Relaxed crystal structures

BeC2 (P6/mmm), relaxed in r2SCAN:
{"group": "P6/mmm", "cell": {"a": 2.419, "c": 7.481}, "sites": [["Be", "1a", 0, 0, 0], ["C", "2d", "1/3", "2/3", 0.5]]}

MgC2 (P6/mmm), relaxed in r2SCAN:
{"group": "P6/mmm", "cell": {"a": 2.559, "c": 8.235}, "sites": [["Mg", "1a", 0, 0, 0], ["C", "2d", "1/3", "2/3", 0.5]]}
